Relaxed surfaces of YCrO3 (Pnma)

Miller indices refer to the conventional cell with roughly a = 5.5 Å, b = 7.5 Å, c = 5.2 Å. A slab's termination, or an adsorbate's site, needn't be the most stable one. Unless it was free, the lattice is the bulk crystal's, which may come from another functional.

A (121) slab with O added as an adsorbate (12 Cr, 37 O and 12 Y atoms, net moment 2 μB), relaxed in r2SCAN with the first 35 atoms held:
61
Lattice="7.6156 0 0 -0.4092 10.7064 0 0 0 22.9535" pbc="T T F"
O 5.508 3.101 6.622
O 1.356 10.273 6.581
O 1.662 4.817 6.659
O 5.699 8.43 6.681
O 3.733 6.523 7.034
Y 3.715 4.169 7.373
Y 7.389 4.074 7.453
O 3.987 0.778 7.581
Cr 2.034 1.088 7.552
Cr 5.796 1.473 7.59
O 0.15 1.852 7.611
Cr 1.901 6.472 7.59
Cr 5.532 6.813 7.628
Y -0.056 9.13 7.713
Y 3.858 9.273 7.67
O -0.089 6.633 7.916
O 2.018 8.276 8.508
O 5.359 5.046 8.632
O 5.926 10.445 8.593
O 2.566 2.804 8.692
O 5.012 7.809 9.132
O 1.771 0.244 9.236
O 2.28 5.61 9.224
O 5.568 2.25 9.295
O 0.101 3.947 9.655
Y 0.022 1.501 9.947
Y 3.672 1.403 10.142
Cr 2.006 3.955 10.227
Cr 5.814 3.955 10.227
O -0.103 8.729 10.213
Cr 1.802 9.308 10.227
Cr 5.609 9.308 10.227
O 3.706 9.886 10.24
Y 0.341 6.506 10.311
Y 3.99 6.409 10.507
O 3.911 3.958 10.8
O 1.741 2.283 11.224
O 6.053 5.666 11.161
O 2.252 7.663 11.245
O 6.598 0.113 11.311
O 1.443 5.108 11.741
O 6.277 2.894 11.859
O 5.314 8.172 11.854
O 1.575 10.284 11.985
O 4.104 1.235 12.486
Y -0.323 9.355 12.73
Y 3.662 9.458 12.663
Cr 6.091 1.116 12.819
O 3.855 6.051 12.829
O 0.044 7.16 12.811
Cr 2.112 1.403 12.852
Cr 5.842 6.423 12.869
Y 4.257 3.827 13.002
Cr 1.917 6.643 13.121
Y 0.378 3.778 13.194
O 0.277 1.373 13.424
O 5.474 10.181 13.743
O 2.416 2.99 13.799
O 6.11 4.837 13.841
O 2.309 8.151 13.829
O 1.538 5.591 14.271

A (121) slab with O added as an adsorbate (12 Cr, 37 O and 12 Y atoms, net moment 2 μB), relaxed in r2SCAN with the first 35 atoms held:
61
Lattice="7.6156 0 0 -0.4092 10.7064 0 0 0 22.9535" pbc="T T F"
O 5.508 3.101 6.622
O 1.356 10.273 6.581
O 1.662 4.817 6.659
O 5.699 8.43 6.681
O 3.733 6.523 7.034
Y 3.715 4.169 7.373
Y 7.389 4.074 7.453
O 3.987 0.778 7.581
Cr 2.034 1.088 7.552
Cr 5.796 1.473 7.59
O 0.15 1.852 7.611
Cr 1.901 6.472 7.59
Cr 5.532 6.813 7.628
Y -0.056 9.13 7.713
Y 3.858 9.273 7.67
O -0.089 6.633 7.916
O 2.018 8.276 8.508
O 5.359 5.046 8.632
O 5.926 10.445 8.593
O 2.566 2.804 8.692
O 5.012 7.809 9.132
O 1.771 0.244 9.236
O 2.28 5.61 9.224
O 5.568 2.25 9.295
O 0.101 3.947 9.655
Y 0.022 1.501 9.947
Y 3.672 1.403 10.142
Cr 2.006 3.955 10.227
Cr 5.814 3.955 10.227
O -0.103 8.729 10.213
Cr 1.802 9.308 10.227
Cr 5.609 9.308 10.227
O 3.706 9.886 10.24
Y 0.341 6.506 10.311
Y 3.99 6.409 10.507
O 3.902 3.945 10.79
O 1.711 2.307 11.239
O 6.035 5.651 11.158
O 2.256 7.674 11.23
O 6.633 0.094 11.332
O 6.249 2.882 11.847
O 1.507 5.107 11.762
O 5.275 8.163 11.85
O 1.57 10.33 11.968
O 4.092 1.278 12.525
O 0.008 7.078 12.719
Cr 6.092 1.105 12.816
O 3.895 6.075 12.849
Y -0.277 9.313 12.832
Y 3.644 9.469 12.768
Cr 2.104 1.434 12.863
Cr 1.965 6.823 12.892
Y 0.321 3.752 13.031
Y 4.242 3.839 12.956
Cr 5.784 6.589 13.106
O 0.272 1.418 13.427
O 2.358 3.11 13.769
O 6.129 4.92 13.761
O 5.491 10.23 13.765
O 2.137 8.346 13.865
O 5.634 7.504 14.374

A (121) slab with OH added as an adsorbate (12 Cr, 1 H, 37 O and 12 Y atoms, net moment 1 μB), relaxed in r2SCAN with the first 35 atoms held:
62
Lattice="7.6156 0 0 -0.4092 10.7064 0 0 0 22.9535" pbc="T T F"
O 5.508 3.101 6.622
O 1.356 10.273 6.581
O 1.662 4.817 6.659
O 5.699 8.43 6.681
O 3.733 6.523 7.034
Y 3.715 4.169 7.373
Y 7.389 4.074 7.453
O 3.987 0.778 7.581
Cr 2.034 1.088 7.552
Cr 5.796 1.473 7.59
O 0.15 1.852 7.611
Cr 1.901 6.472 7.59
Cr 5.532 6.813 7.628
Y -0.056 9.13 7.713
Y 3.858 9.273 7.67
O -0.089 6.633 7.916
O 2.018 8.276 8.508
O 5.359 5.046 8.632
O 5.926 10.445 8.593
O 2.566 2.804 8.692
O 5.012 7.809 9.132
O 1.771 0.244 9.236
O 2.28 5.61 9.224
O 5.568 2.25 9.295
O 0.101 3.947 9.655
Y 0.022 1.501 9.947
Y 3.672 1.403 10.142
Cr 2.006 3.955 10.227
Cr 5.814 3.955 10.227
O -0.103 8.729 10.213
Cr 1.802 9.308 10.227
Cr 5.609 9.308 10.227
O 3.706 9.886 10.24
Y 0.341 6.506 10.311
Y 3.99 6.409 10.507
O 3.916 3.957 10.829
O 6.053 5.703 11.138
O 1.74 2.278 11.202
O 2.267 7.667 11.239
O 6.554 0.109 11.317
O 6.309 2.896 11.815
O 1.404 5.115 11.812
O 5.301 8.209 11.861
O 1.602 10.267 11.99
O 4.091 1.249 12.429
Y 7.252 9.471 12.742
Y 3.717 9.561 12.675
Cr 2.125 1.418 12.828
O 3.808 6.042 12.825
Cr 5.88 6.5 12.837
O 0.115 7.202 12.827
Cr 6.055 1.204 12.9
Cr 2.024 6.834 12.893
Y 4.314 3.77 13.108
Y 0.247 3.661 13.219
O 0.336 1.245 13.365
O 2.349 3.063 13.783
O 6.194 5.005 13.818
O 5.451 10.215 13.811
O 2.435 8.132 13.896
O 5.718 2.441 14.392
H 5.647 1.94 15.207

A (121) slab with OH added as an adsorbate (12 Cr, 1 H, 37 O and 12 Y atoms, net moment 1 μB), relaxed in r2SCAN with the first 35 atoms held:
62
Lattice="7.6156 0 0 -0.4092 10.7064 0 0 0 22.9535" pbc="T T F"
O 5.508 3.101 6.622
O 1.356 10.273 6.581
O 1.662 4.817 6.659
O 5.699 8.43 6.681
O 3.733 6.523 7.034
Y 3.715 4.169 7.373
Y 7.389 4.074 7.453
O 3.987 0.778 7.581
Cr 2.034 1.088 7.552
Cr 5.796 1.473 7.59
O 0.15 1.852 7.611
Cr 1.901 6.472 7.59
Cr 5.532 6.813 7.628
Y -0.056 9.13 7.713
Y 3.858 9.273 7.67
O -0.089 6.633 7.916
O 2.018 8.276 8.508
O 5.359 5.046 8.632
O 5.926 10.445 8.593
O 2.566 2.804 8.692
O 5.012 7.809 9.132
O 1.771 0.244 9.236
O 2.28 5.61 9.224
O 5.568 2.25 9.295
O 0.101 3.947 9.655
Y 0.022 1.501 9.947
Y 3.672 1.403 10.142
Cr 2.006 3.955 10.227
Cr 5.814 3.955 10.227
O -0.103 8.729 10.213
Cr 1.802 9.308 10.227
Cr 5.609 9.308 10.227
O 3.706 9.886 10.24
Y 0.341 6.506 10.311
Y 3.99 6.409 10.507
O 3.907 3.959 10.789
O 1.722 2.281 11.223
O 6.046 5.646 11.176
O 6.584 0.1 11.346
O 2.317 7.703 11.252
O 6.274 2.872 11.801
O 1.512 5.107 11.752
O 5.307 8.212 11.858
O 1.534 10.25 12.066
O 4.063 1.294 12.471
O 0.194 7.065 12.673
Y 3.66 9.548 12.671
Cr 6.06 1.159 12.807
O 3.808 6.06 12.841
Cr 2.066 1.426 12.867
Cr 2.036 6.859 12.888
Y 7.137 9.294 12.931
Y 4.233 3.845 12.985
Cr 5.882 6.506 12.971
Y 0.287 3.764 13.068
O 0.237 1.414 13.435
O 2.341 3.086 13.78
O 6.113 4.781 13.824
O 5.357 10.32 13.806
O 2.408 8.131 13.927
O 6.171 7.755 14.439
H 5.445 8.046 14.997

A (121) slab (12 Cr, 36 O and 12 Y atoms), relaxed in r2SCAN with the first 35 atoms held:
60
Lattice="7.6156 0 0 -0.4092 10.7064 0 0 0 22.9535" pbc="T T F"
O 5.508 3.101 6.622
O 1.356 10.273 6.581
O 1.662 4.817 6.659
O 5.699 8.43 6.681
O 3.733 6.523 7.034
Y 3.715 4.169 7.373
Y 7.389 4.074 7.453
O 3.987 0.778 7.581
Cr 2.034 1.088 7.552
Cr 5.796 1.473 7.59
O 0.15 1.852 7.611
Cr 1.901 6.472 7.59
Cr 5.532 6.813 7.628
Y -0.056 9.13 7.713
Y 3.858 9.273 7.67
O -0.089 6.633 7.916
O 2.018 8.276 8.508
O 5.359 5.046 8.632
O 5.926 10.445 8.593
O 2.566 2.804 8.692
O 5.012 7.809 9.132
O 1.771 0.244 9.236
O 2.28 5.61 9.224
O 5.568 2.25 9.295
O 0.101 3.947 9.655
Y 0.022 1.501 9.947
Y 3.672 1.403 10.142
Cr 2.006 3.955 10.227
Cr 5.814 3.955 10.227
O -0.103 8.729 10.213
Cr 1.802 9.308 10.227
Cr 5.609 9.308 10.227
O 3.706 9.886 10.24
Y 0.341 6.506 10.311
Y 3.99 6.409 10.507
O 3.911 3.961 10.799
O 1.732 2.301 11.23
O 6.059 5.659 11.159
O 2.242 7.665 11.217
O 6.617 0.1 11.322
O 6.268 2.862 11.822
O 1.447 5.106 11.763
O 5.29 8.168 11.859
O 1.586 10.344 11.94
O 4.104 1.276 12.539
Y 3.659 9.486 12.739
Cr 6.099 1.093 12.826
O 3.86 6.058 12.846
Y -0.244 9.341 12.786
Cr 2.113 1.438 12.864
Cr 5.83 6.437 12.863
Cr 1.974 6.823 12.9
O 0.023 7.13 12.867
Y 4.24 3.835 13.001
Y 0.297 3.739 13.079
O 0.281 1.386 13.42
O 2.351 3.092 13.795
O 6.12 4.808 13.831
O 5.524 10.182 13.772
O 2.228 8.355 13.864

A (121) slab (12 Cr, 36 O and 12 Y atoms), relaxed in HSE06+D4 with the first 35 atoms held:
60
Lattice="7.6156 0 0 -0.4092 10.7064 0 0 0 22.9535" pbc="T T F"
O 5.508 3.101 6.622
O 1.356 10.273 6.581
O 1.662 4.817 6.659
O 5.699 8.43 6.681
O 3.733 6.523 7.034
Y 3.715 4.169 7.373
Y 7.389 4.074 7.453
O 3.987 0.778 7.581
Cr 2.034 1.088 7.552
Cr 5.796 1.473 7.59
O 0.15 1.852 7.611
Cr 1.901 6.472 7.59
Cr 5.532 6.813 7.628
Y -0.056 9.13 7.713
Y 3.858 9.273 7.67
O -0.089 6.633 7.916
O 2.018 8.276 8.508
O 5.359 5.046 8.632
O 5.926 10.445 8.593
O 2.566 2.804 8.692
O 5.012 7.809 9.132
O 1.771 0.244 9.236
O 2.28 5.61 9.224
O 5.568 2.25 9.295
O 0.101 3.947 9.655
Y 0.022 1.501 9.947
Y 3.672 1.403 10.142
Cr 2.006 3.955 10.227
Cr 5.814 3.955 10.227
O -0.103 8.729 10.213
Cr 1.802 9.308 10.227
Cr 5.609 9.308 10.227
O 3.706 9.886 10.24
Y 0.341 6.506 10.311
Y 3.99 6.409 10.507
O 3.912 3.968 10.79
O 6.06 5.664 11.138
O 1.736 2.295 11.205
O 2.244 7.662 11.199
O 6.621 0.102 11.304
O 6.255 2.868 11.818
O 1.441 5.106 11.75
O 5.296 8.172 11.848
O 1.582 10.33 11.949
O 4.094 1.267 12.51
Y -0.268 9.334 12.735
Y 3.659 9.48 12.719
Cr 6.097 1.091 12.804
Cr 2.109 1.439 12.836
O 3.871 6.052 12.808
Cr 5.839 6.439 12.835
O 0.03 7.141 12.837
Cr 1.986 6.82 12.873
Y 4.232 3.853 12.974
Y 0.291 3.739 13.051
O 0.275 1.416 13.384
O 2.35 3.1 13.746
O 5.525 10.18 13.732
O 6.123 4.816 13.793
O 2.293 8.316 13.85

A (121) slab with O added as an adsorbate (12 Cr, 37 O and 12 Y atoms, net moment 2 μB), relaxed in HSE06+D4 with the first 35 atoms held:
61
Lattice="7.6156 0 0 -0.4092 10.7064 0 0 0 22.9535" pbc="T T F"
O 5.508 3.101 6.622
O 1.356 10.273 6.581
O 1.662 4.817 6.659
O 5.699 8.43 6.681
O 3.733 6.523 7.034
Y 3.715 4.169 7.373
Y 7.389 4.074 7.453
O 3.987 0.778 7.581
Cr 2.034 1.088 7.552
Cr 5.796 1.473 7.59
O 0.15 1.852 7.611
Cr 1.901 6.472 7.59
Cr 5.532 6.813 7.628
Y -0.056 9.13 7.713
Y 3.858 9.273 7.67
O -0.089 6.633 7.916
O 2.018 8.276 8.508
O 5.359 5.046 8.632
O 5.926 10.445 8.593
O 2.566 2.804 8.692
O 5.012 7.809 9.132
O 1.771 0.244 9.236
O 2.28 5.61 9.224
O 5.568 2.25 9.295
O 0.101 3.947 9.655
Y 0.022 1.501 9.947
Y 3.672 1.403 10.142
Cr 2.006 3.955 10.227
Cr 5.814 3.955 10.227
O -0.103 8.729 10.213
Cr 1.802 9.308 10.227
Cr 5.609 9.308 10.227
O 3.706 9.886 10.24
Y 0.341 6.506 10.311
Y 3.99 6.409 10.507
O 3.912 3.966 10.793
O 6.053 5.671 11.143
O 1.745 2.278 11.196
O 2.252 7.658 11.229
O 6.606 0.112 11.294
O 1.438 5.113 11.724
O 5.315 8.176 11.843
O 6.264 2.899 11.854
O 1.576 10.278 11.988
O 4.099 1.224 12.463
Y 3.665 9.459 12.64
Y -0.327 9.351 12.691
Cr 6.092 1.116 12.792
Cr 2.109 1.409 12.823
O 3.857 6.056 12.8
Cr 5.846 6.433 12.841
O 0.052 7.169 12.781
Y 4.249 3.85 12.977
Cr 1.923 6.653 13.087
Y 0.367 3.786 13.158
O 0.272 1.403 13.386
O 2.409 3.01 13.741
O 5.48 10.178 13.702
O 6.11 4.849 13.807
O 2.329 8.135 13.797
O 1.554 5.625 14.227

A (121) slab with OH added as an adsorbate (12 Cr, 1 H, 37 O and 12 Y atoms, net moment 1 μB), relaxed in HSE06+D4 with the first 35 atoms held:
62
Lattice="7.6156 0 0 -0.4092 10.7064 0 0 0 22.9535" pbc="T T F"
O 5.508 3.101 6.622
O 1.356 10.273 6.581
O 1.662 4.817 6.659
O 5.699 8.43 6.681
O 3.733 6.523 7.034
Y 3.715 4.169 7.373
Y 7.389 4.074 7.453
O 3.987 0.778 7.581
Cr 2.034 1.088 7.552
Cr 5.796 1.473 7.59
O 0.15 1.852 7.611
Cr 1.901 6.472 7.59
Cr 5.532 6.813 7.628
Y -0.056 9.13 7.713
Y 3.858 9.273 7.67
O -0.089 6.633 7.916
O 2.018 8.276 8.508
O 5.359 5.046 8.632
O 5.926 10.445 8.593
O 2.566 2.804 8.692
O 5.012 7.809 9.132
O 1.771 0.244 9.236
O 2.28 5.61 9.224
O 5.568 2.25 9.295
O 0.101 3.947 9.655
Y 0.022 1.501 9.947
Y 3.672 1.403 10.142
Cr 2.006 3.955 10.227
Cr 5.814 3.955 10.227
O -0.103 8.729 10.213
Cr 1.802 9.308 10.227
Cr 5.609 9.308 10.227
O 3.706 9.886 10.24
Y 0.341 6.506 10.311
Y 3.99 6.409 10.507
O 3.918 3.964 10.821
O 6.053 5.709 11.117
O 1.742 2.275 11.181
O 2.271 7.664 11.229
O 6.556 0.111 11.3
O 6.297 2.899 11.804
O 1.403 5.124 11.798
O 5.307 8.212 11.852
O 1.602 10.251 11.996
O 4.085 1.232 12.402
Y 3.726 9.564 12.645
Y 7.241 9.471 12.704
Cr 2.122 1.426 12.811
O 3.812 6.043 12.792
Cr 5.888 6.501 12.808
O 0.127 7.214 12.795
Cr 6.049 1.207 12.875
Cr 2.026 6.839 12.864
Y 4.317 3.788 13.08
Y 0.244 3.664 13.177
O 0.329 1.271 13.329
O 2.349 3.077 13.737
O 6.203 5.005 13.778
O 5.452 10.213 13.769
O 2.461 8.096 13.865
O 5.688 2.439 14.353
H 5.616 1.962 15.178
